Relaxed structures: Fm-3m SnF3(100) on Pn-3m Cu2O(110)

2 cells of SnF3(100) on 3 of Cu2O(110), with [011] along [1-10]; the film is strained by +3.6% and −2.3% in the plane and +0.2% along its normal. The learned potential PET-MAD placed the film on the substrate, for up to three pairs of terminations. DFT then relaxed up to 6 Å on each side of the interface, with the rest of the substrate held and the rest of the film rigid, and the same atoms of each slab alone.

The interface (96 Cu, 60 F, 48 O and 20 Sn atoms), relaxed in r2SCAN+rVV10:
224
Lattice="0 5.996 0 -12.7194 0 0 0 0 57.6" pbc="T T F"
Cu -10.902 3.002 6.974
Cu -6.662 3.002 6.974
Cu -2.422 3.002 6.974
O -12.67 3.002 7.627
O -8.43 3.002 7.627
O -4.191 3.002 7.627
O -10.474 0.005 7.656
O -6.235 0.005 7.656
O -1.995 0.005 7.656
Cu -9.356 1.411 7.785
Cu -5.117 1.411 7.785
Cu -0.877 1.411 7.785
Cu -9.355 4.595 7.789
Cu -5.115 4.595 7.789
Cu -0.875 4.595 7.789
Cu -11.576 0.005 9.103
Cu -7.337 0.005 9.103
Cu -3.097 0.005 9.103
Cu -11.796 2.997 9.29
Cu -7.556 2.997 9.29
Cu -3.316 2.997 9.29
O -12.669 0.005 10.603
O -8.429 0.005 10.603
O -4.189 0.005 10.603
Cu -9.479 1.518 10.646
Cu -5.24 1.518 10.646
Cu -1 1.518 10.646
Cu -9.476 4.486 10.641
Cu -5.236 4.486 10.641
Cu -0.996 4.486 10.641
O -10.566 3.004 10.67
O -6.327 3.004 10.67
O -2.087 3.004 10.67
Cu -11.659 0 12.125
Cu -7.42 0 12.125
Cu -3.18 0 12.125
Cu -11.659 2.998 12.125
Cu -7.42 2.998 12.125
Cu -3.18 2.998 12.125
O -10.6 0 13.624
O -6.36 0 13.624
O -2.12 0 13.624
Cu -9.54 1.499 13.624
Cu -5.3 1.499 13.624
Cu -1.06 1.499 13.624
O -8.48 2.998 13.624
O -4.24 2.998 13.624
O 0 2.998 13.624
Cu -9.54 4.497 13.624
Cu -5.3 4.497 13.624
Cu -1.06 4.497 13.624
Cu -11.659 0 15.123
Cu -7.42 0 15.123
Cu -3.18 0 15.123
Cu -11.659 2.998 15.123
Cu -7.42 2.998 15.123
Cu -3.18 2.998 15.123
O -8.48 0 16.622
O -4.24 0 16.622
O 0 0 16.622
Cu -9.54 1.499 16.622
Cu -5.3 1.499 16.622
Cu -1.06 1.499 16.622
O -10.6 2.998 16.622
O -6.36 2.998 16.622
O -2.12 2.998 16.622
Cu -9.54 4.497 16.622
Cu -5.3 4.497 16.622
Cu -1.06 4.497 16.622
Cu -11.659 0 18.121
Cu -7.42 0 18.121
Cu -3.18 0 18.121
Cu -11.659 2.998 18.121
Cu -7.42 2.998 18.121
Cu -3.18 2.998 18.121
O -10.6 0 19.62
O -6.36 0 19.62
O -2.12 0 19.62
Cu -9.54 1.499 19.62
Cu -5.3 1.499 19.62
Cu -1.06 1.499 19.62
O -8.48 2.998 19.62
O -4.24 2.998 19.62
O 0 2.998 19.62
Cu -9.54 4.497 19.62
Cu -5.3 4.497 19.62
Cu -1.06 4.497 19.62
Cu -11.659 0 21.119
Cu -7.42 0 21.119
Cu -3.18 0 21.119
Cu -11.659 2.998 21.119
Cu -7.42 2.998 21.119
Cu -3.18 2.998 21.119
O -8.48 0 22.618
O -4.24 0 22.618
O 0 0 22.618
Cu -9.54 1.499 22.618
Cu -5.3 1.499 22.618
Cu -1.06 1.499 22.618
O -10.6 2.998 22.618
O -6.36 2.998 22.618
O -2.12 2.998 22.618
Cu -9.54 4.497 22.618
Cu -5.3 4.497 22.618
Cu -1.06 4.497 22.618
Cu -11.659 0 24.117
Cu -7.42 0 24.117
Cu -3.18 0 24.117
Cu -11.659 2.998 24.117
Cu -7.42 2.998 24.117
Cu -3.18 2.998 24.117
O -6.352 0.058 25.602
Cu -9.534 1.46 25.598
Cu -1.034 1.464 25.597
Cu -5.283 1.565 25.605
O -12.701 2.97 25.619
O -8.48 2.962 25.605
O -4.191 3.057 25.649
Cu -9.537 4.468 25.599
Cu -1.042 4.474 25.615
Cu -5.255 4.567 25.62
O -10.611 5.966 25.606
O -2.11 5.971 25.609
Cu -3.269 0.112 27.037
Cu -7.598 5.958 26.975
Cu -11.668 2.952 27.144
Cu -3.031 2.98 27.094
Cu -7.379 3.109 27.074
Cu -11.68 5.972 27.109
Cu -9.559 4.345 28.371
Cu -9.715 1.446 28.507
Cu -5.214 1.845 28.488
O -6.324 3.265 28.528
Cu -0.943 4.412 28.503
Cu -5.372 4.81 28.482
O -8.625 5.95 28.538
O -4.254 0.286 28.592
Cu -0.942 1.472 28.619
O -1.975 2.936 28.581
O -10.722 2.954 28.689
O -12.637 5.937 28.71
Cu -7.026 0.581 29.338
Cu -2.692 5.894 29.545
Cu -11.193 5.552 29.797
F -4.075 3.497 30.191
F -8.413 3.022 30.355
F -10.075 5.231 31.301
F -2.093 5.213 31.331
Sn -12.707 1.199 31.432
F -10.913 2.571 31.804
Sn -6.394 0.68 31.858
F -1.822 2.497 31.878
Sn -9.168 3.591 32.019
Sn -3.379 3.766 31.954
F -4.759 5.245 32.171
F -7.603 4.849 32.345
F -4.597 2.352 32.611
F -8.222 2.075 32.867
F -9.867 4.154 33.762
F -2.793 4.221 33.768
F -6.232 0.618 33.982
F -12.612 0.765 33.988
Sn -12.607 0.696 35.987
Sn -6.248 0.696 35.987
F -11.189 2.091 35.987
F -7.652 2.077 35.981
F -4.83 2.091 35.987
F -1.292 2.077 35.981
Sn -9.427 3.694 35.986
Sn -3.067 3.694 35.986
F -11.204 5.311 35.995
F -7.665 5.297 35.988
F -4.844 5.311 35.995
F -1.306 5.297 35.988
F -12.611 0.7 37.974
F -6.252 0.7 37.974
F -9.424 3.691 38.349
F -3.065 3.691 38.349
Sn -12.607 0.696 40.336
Sn -6.247 0.696 40.336
F -10.845 2.299 40.338
F -8.024 2.313 40.344
F -4.486 2.299 40.338
F -1.664 2.313 40.344
Sn -9.428 3.694 40.337
Sn -3.068 3.694 40.337
F -10.832 5.075 40.331
F -8.009 5.089 40.337
F -4.472 5.075 40.331
F -1.65 5.089 40.337
F -9.431 3.698 42.324
F -3.072 3.698 42.324
F -12.604 0.693 42.699
F -6.244 0.693 42.699
Sn -12.607 0.696 44.687
Sn -6.248 0.696 44.687
F -11.189 2.091 44.687
F -7.652 2.077 44.681
F -4.83 2.091 44.687
F -1.292 2.077 44.681
Sn -9.427 3.694 44.686
Sn -3.067 3.694 44.686
F -11.204 5.311 44.694
F -7.665 5.297 44.688
F -4.844 5.311 44.694
F -1.306 5.297 44.688
F -12.609 0.666 46.715
F -6.249 0.666 46.715
F -9.425 2.774 46.766
F -3.065 2.774 46.766
F -10.852 4.628 48.229
F -7.997 4.623 48.231
F -4.493 4.628 48.229
F -1.637 4.623 48.231
Sn -9.426 3.266 48.691
Sn -3.067 3.266 48.691
Sn -12.602 0.197 48.835
Sn -6.242 0.197 48.835
F -10.874 1.875 48.871
F -7.983 1.873 48.877
F -4.514 1.875 48.871
F -1.623 1.873 48.877
F -9.434 3.773 50.531
F -3.074 3.773 50.531

The strained slab of Fm-3m SnF3(100) alone (60 F and 20 Sn atoms), relaxed in r2SCAN+rVV10:
80
Lattice="0 5.996 0 -12.7194 0 0 0 0 33.6" pbc="T T F"
F -9.428 3.679 6.594
F -3.069 3.679 6.594
Sn -12.592 1.124 8.304
Sn -6.233 1.126 8.304
F -10.874 5.495 8.29
F -7.973 5.492 8.295
F -4.514 5.496 8.291
F -1.611 5.49 8.295
Sn -9.422 4.096 8.448
Sn -3.063 4.096 8.447
F -10.848 2.726 8.864
F -8.002 2.728 8.872
F -4.49 2.728 8.865
F -1.643 2.729 8.871
F -12.586 0.717 10.412
F -6.226 0.717 10.412
F -9.434 4.558 10.369
F -3.074 4.558 10.369
Sn -12.588 0.673 12.444
Sn -6.228 0.673 12.444
F -11.17 2.068 12.445
F -7.633 2.054 12.438
F -4.81 2.068 12.445
F -1.273 2.054 12.438
Sn -9.408 3.671 12.444
Sn -3.048 3.671 12.444
F -7.646 5.274 12.445
F -1.286 5.274 12.445
F -11.184 5.288 12.452
F -4.825 5.288 12.452
F -12.592 0.677 14.431
F -6.232 0.677 14.431
F -9.405 3.668 14.807
F -3.045 3.668 14.807
Sn -12.588 0.673 16.794
Sn -6.228 0.673 16.794
F -10.826 2.276 16.795
F -8.004 2.29 16.802
F -4.466 2.276 16.795
F -1.645 2.29 16.802
Sn -9.408 3.671 16.794
Sn -3.048 3.671 16.794
F -10.813 5.052 16.788
F -7.99 5.066 16.795
F -4.453 5.052 16.788
F -1.63 5.066 16.795
F -9.412 3.675 18.781
F -3.052 3.675 18.781
F -12.585 0.67 19.157
F -6.225 0.67 19.157
Sn -12.588 0.673 21.144
Sn -6.228 0.673 21.144
F -11.17 2.068 21.145
F -7.633 2.054 21.138
F -4.81 2.068 21.145
F -1.273 2.054 21.138
Sn -9.408 3.671 21.143
Sn -3.048 3.671 21.143
F -7.646 5.274 21.145
F -1.286 5.274 21.145
F -11.184 5.288 21.152
F -4.825 5.288 21.152
F -12.59 0.643 23.172
F -6.23 0.643 23.172
F -9.405 2.751 23.223
F -3.046 2.751 23.223
F -10.833 4.605 24.686
F -7.977 4.6 24.689
F -4.473 4.605 24.686
F -1.618 4.6 24.689
Sn -9.407 3.243 25.148
Sn -3.047 3.243 25.148
Sn -12.582 0.174 25.292
Sn -6.222 0.174 25.292
F -7.964 1.85 25.335
F -1.604 1.85 25.335
F -10.855 1.852 25.328
F -4.495 1.852 25.328
F -9.415 3.75 26.988
F -3.055 3.75 26.988
